Relaxed structures: P-3m1 Ba3MgNb2O9(0001) on R-3m Al4C3(0001)

2 cells of Ba3MgNb2O9(0001) on 6 of Al4C3(0001), with [2-1-10] along [10-10]; the film is strained by +0.1% and +0.1% in the plane and +0.1% along its normal. The learned potential PET-MAD placed the film on the substrate, for up to three pairs of terminations. DFT then relaxed up to 6 Å on each side of the interface, with the rest of the substrate held and the rest of the film rigid, and the same atoms of each slab alone.

The interface (72 Al, 18 Ba, 54 C, 6 Mg, 12 Nb and 54 O atoms), relaxed in r2SCAN+rVV10:
216
Lattice="0 5.7685 0 -9.9913 0 0 0 0 60.48" pbc="T T F"
Al -6.662 1.918 7.667
Al -3.332 1.918 7.667
Al -0.002 1.918 7.667
Al -8.328 4.802 7.667
Al -4.997 4.802 7.667
Al -1.667 4.802 7.667
C -8.328 2.879 7.904
C -4.997 2.879 7.904
C -1.667 2.879 7.904
C -6.663 5.763 7.904
C -3.332 5.763 7.904
C -0.002 5.763 7.904
Al -8.324 2.881 9.846
Al -4.994 2.881 9.846
Al -1.663 2.881 9.846
Al -9.989 5.765 9.846
Al -6.659 5.765 9.846
Al -3.328 5.765 9.846
C -6.661 1.919 10.852
C -3.33 1.919 10.852
C 0 1.919 10.852
C -8.326 4.804 10.852
C -4.996 4.804 10.852
C -1.665 4.804 10.852
Al -8.325 0.957 11.834
Al -4.994 0.957 11.834
Al -1.664 0.957 11.834
Al -9.99 3.841 11.834
Al -6.66 3.841 11.834
Al -3.329 3.841 11.834
C -8.326 0.961 13.743
C -4.996 0.961 13.743
C -1.665 0.961 13.743
C -6.661 3.846 13.743
C -3.33 3.846 13.743
C 0 3.846 13.743
Al -6.661 1.923 14.08
Al -3.33 1.923 14.08
Al 0 1.923 14.08
Al -8.326 4.807 14.08
Al -4.996 4.807 14.08
Al -1.665 4.807 14.08
Al -8.326 0.961 15.899
Al -4.996 0.961 15.899
Al -1.665 0.961 15.899
Al -6.661 3.846 15.899
Al -3.33 3.846 15.899
Al 0 3.846 15.899
C -6.661 1.923 16.236
C -3.33 1.923 16.236
C 0 1.923 16.236
C -8.326 4.807 16.236
C -4.996 4.807 16.236
C -1.665 4.807 16.236
Al -6.661 1.923 18.148
Al -3.33 1.923 18.148
Al 0 1.923 18.148
Al -8.326 4.807 18.148
Al -4.996 4.807 18.148
Al -1.665 4.807 18.148
C -8.326 0.961 19.139
C -4.996 0.961 19.139
C -1.665 0.961 19.139
C -6.661 3.846 19.139
C -3.33 3.846 19.139
C 0 3.846 19.139
Al -6.661 0 20.13
Al -3.33 0 20.13
Al 0 0 20.13
Al -8.326 2.884 20.13
Al -4.996 2.884 20.13
Al -1.665 2.884 20.13
C -6.661 0 22.043
C -3.33 0 22.043
C 0 0 22.043
C -8.326 2.884 22.043
C -4.996 2.884 22.043
C -1.665 2.884 22.043
Al -8.326 0.961 22.38
Al -4.996 0.961 22.38
Al -1.665 0.961 22.38
Al -6.661 3.846 22.38
Al -3.33 3.846 22.38
Al 0 3.846 22.38
Al -6.661 0 24.198
Al -3.33 0 24.198
Al 0 0 24.198
Al -8.326 2.884 24.198
Al -4.996 2.884 24.198
Al -1.665 2.884 24.198
C -8.326 0.961 24.535
C -4.996 0.961 24.535
C -1.665 0.961 24.535
C -6.661 3.846 24.535
C -3.33 3.846 24.535
C 0 3.846 24.535
Al -1.672 0.978 26.45
Al -9.982 3.821 26.447
Al -6.669 3.889 26.449
Al -3.326 3.851 26.435
Al -4.985 0.934 26.452
Al -8.343 0.978 26.46
C -9.989 0.017 27.43
C -4.988 2.897 27.388
C -1.663 2.878 27.426
C -3.335 5.761 27.434
C -6.663 0.002 27.48
C -8.343 2.911 27.469
Al -6.606 1.999 28.392
Al -3.377 1.966 28.436
Al -1.625 4.806 28.399
Al -0.046 1.889 28.497
Al -4.942 4.708 28.464
Al -8.399 4.856 28.456
Al -6.587 0.052 30.303
C -3.371 1.933 30.343
C -6.634 1.961 30.293
C -1.662 4.804 30.293
Al -3.282 0.026 30.439
C -4.961 4.785 30.419
C -8.323 4.869 30.417
C -0.021 1.952 30.462
Al -8.288 2.894 30.469
Al -1.745 2.912 30.599
Al -0.117 -0.001 30.912
Al -5.005 2.835 31.001
Mg -8.036 5.363 32.534
O -5.088 2.702 32.913
O -9.934 5.577 32.86
Ba -9.81 2.536 33.42
Ba -4.609 5.447 33.357
O -7.234 1.039 33.524
O -2.188 4.002 33.511
O -2.312 1.048 33.552
O -7.448 3.901 33.566
Nb -6.371 2.533 34.345
Nb -1.392 5.44 34.324
O -5.374 1.145 35.582
O -0.392 1.099 35.613
O -5.421 3.993 35.569
O -0.362 4.01 35.62
Ba -2.964 2.556 35.662
O -2.925 5.405 35.75
O -7.91 2.505 35.758
Ba -7.949 5.427 35.818
Nb -9.613 2.546 36.917
Nb -4.595 5.428 36.924
O -8.81 1.14 37.97
O -3.82 1.062 37.973
Ba -6.29 2.544 38.021
O -1.243 2.545 37.973
O -8.816 3.946 37.973
O -3.814 4.025 37.97
O -6.239 5.429 37.973
Ba -1.295 5.428 38.021
Mg -2.959 2.543 39.201
Mg -7.954 5.428 39.201
O -7.098 1.141 40.432
O -2.102 1.062 40.431
Ba -9.62 2.543 40.382
O -4.673 2.541 40.431
O -7.098 3.946 40.431
O -2.102 4.025 40.432
O -9.669 5.425 40.431
Ba -4.625 5.427 40.382
Nb -6.29 2.543 41.472
Nb -1.294 5.427 41.472
O -5.457 1.1 42.739
O -0.463 1.101 42.742
O -7.955 2.542 42.738
Ba -2.96 2.543 42.74
O -5.459 3.986 42.742
O -0.461 3.984 42.739
Ba -7.955 5.428 42.74
O -2.959 5.426 42.738
Nb -9.62 2.543 44.008
Nb -4.624 5.427 44.008
O -8.81 1.14 45.047
O -3.82 1.062 45.05
O -1.243 2.545 45.05
O -8.816 3.946 45.05
O -3.814 4.025 45.047
O -6.239 5.429 45.05
Ba -6.29 2.544 45.098
Ba -1.295 5.428 45.098
Mg -2.959 2.543 46.278
Mg -7.954 5.428 46.278
O -7.098 1.141 47.509
O -2.102 1.062 47.508
Ba -9.62 2.543 47.459
O -4.673 2.541 47.508
O -7.098 3.946 47.508
O -2.102 4.025 47.509
O -9.669 5.425 47.508
Ba -4.625 5.427 47.459
Nb -6.305 2.546 48.555
Nb -1.29 5.429 48.567
Ba -2.963 2.545 49.66
O -0.502 1.093 49.82
O -7.935 2.545 49.806
O -0.503 3.991 49.82
O -5.427 1.117 49.853
O -5.424 3.961 49.854
Ba -7.948 5.429 49.866
O -2.919 5.428 49.854
Nb -9.591 2.544 51.132
Nb -4.676 5.432 51.153
O -8.795 1.148 52.02
O -8.808 3.942 52.027
O -6.249 5.416 52.048
Ba -1.11 5.429 52.063
O -1.221 2.53 52.236
Ba -6.45 2.552 52.156
O -3.828 4.057 52.248
O -3.846 1.04 52.254
Mg -2.965 2.546 52.826

The strained slab of P-3m1 Ba3MgNb2O9(0001) alone (18 Ba, 6 Mg, 12 Nb and 54 O atoms), relaxed in r2SCAN+rVV10:
90
Lattice="0 5.7685 0 -9.9913 0 0 0 0 33.6" pbc="T T F"
Mg -7.945 5.504 6.711
O -7.217 1.331 7.263
O -6.95 4.09 7.329
O -9.682 5.388 7.312
Ba -4.472 5.483 7.392
O -2.065 1.109 7.501
O -4.68 2.48 7.494
Ba -9.806 2.58 7.478
O -2.161 4.083 7.519
Nb -6.253 2.604 8.385
Nb -1.323 5.459 8.402
O -5.529 1.091 9.675
O -0.41 1.138 9.719
O -7.996 2.615 9.681
Ba -2.972 2.582 9.674
O -5.46 4.016 9.7
O -0.446 4.013 9.724
O -2.985 5.492 9.732
Ba -7.958 5.47 9.87
Nb -9.631 2.584 10.975
Nb -4.617 5.469 10.984
O -3.826 1.103 12.03
O -8.816 1.182 12.027
O -1.249 2.586 12.03
O -8.822 3.988 12.03
O -3.821 4.066 12.027
O -6.245 5.471 12.03
Ba -6.297 2.585 12.078
Ba -1.301 5.469 12.078
Mg -2.965 2.585 13.258
Mg -7.961 5.469 13.258
Ba -9.627 2.584 14.439
Ba -4.631 5.469 14.439
O -2.108 1.103 14.488
O -7.104 1.183 14.489
O -4.679 2.582 14.489
O -7.104 3.987 14.488
O -2.108 4.067 14.489
O -9.675 5.467 14.489
Nb -6.297 2.584 15.529
Nb -1.301 5.468 15.529
O -5.463 1.142 16.796
O -0.47 1.143 16.799
O -7.961 2.583 16.795
Ba -2.966 2.585 16.797
O -5.465 4.027 16.799
O -0.468 4.026 16.796
Ba -7.962 5.469 16.797
O -2.965 5.468 16.795
Nb -9.626 2.584 18.065
Nb -4.63 5.468 18.065
O -3.826 1.103 19.107
O -8.816 1.182 19.104
O -1.249 2.586 19.107
O -8.822 3.988 19.107
O -3.821 4.066 19.104
O -6.245 5.471 19.107
Ba -6.297 2.585 19.155
Ba -1.301 5.469 19.155
Mg -2.965 2.585 20.335
Mg -7.961 5.469 20.335
Ba -9.627 2.584 21.516
Ba -4.631 5.469 21.516
O -2.108 1.103 21.565
O -7.104 1.183 21.566
O -4.679 2.582 21.565
O -7.104 3.987 21.565
O -2.108 4.067 21.566
O -9.675 5.467 21.565
Nb -6.311 2.587 22.612
Nb -1.296 5.47 22.624
Ba -2.969 2.587 23.717
O -0.508 1.135 23.877
O -5.433 1.159 23.91
O -7.941 2.586 23.863
O -5.431 4.002 23.911
O -0.509 4.032 23.877
Ba -7.955 5.47 23.923
O -2.926 5.469 23.911
Nb -9.597 2.586 25.189
Nb -4.682 5.473 25.21
O -8.801 1.19 26.077
O -8.814 3.983 26.084
O -6.255 5.458 26.105
Ba -1.116 5.47 26.12
Ba -6.457 2.594 26.213
O -3.852 1.082 26.311
O -1.228 2.571 26.293
O -3.835 4.098 26.305
Mg -2.972 2.587 26.883
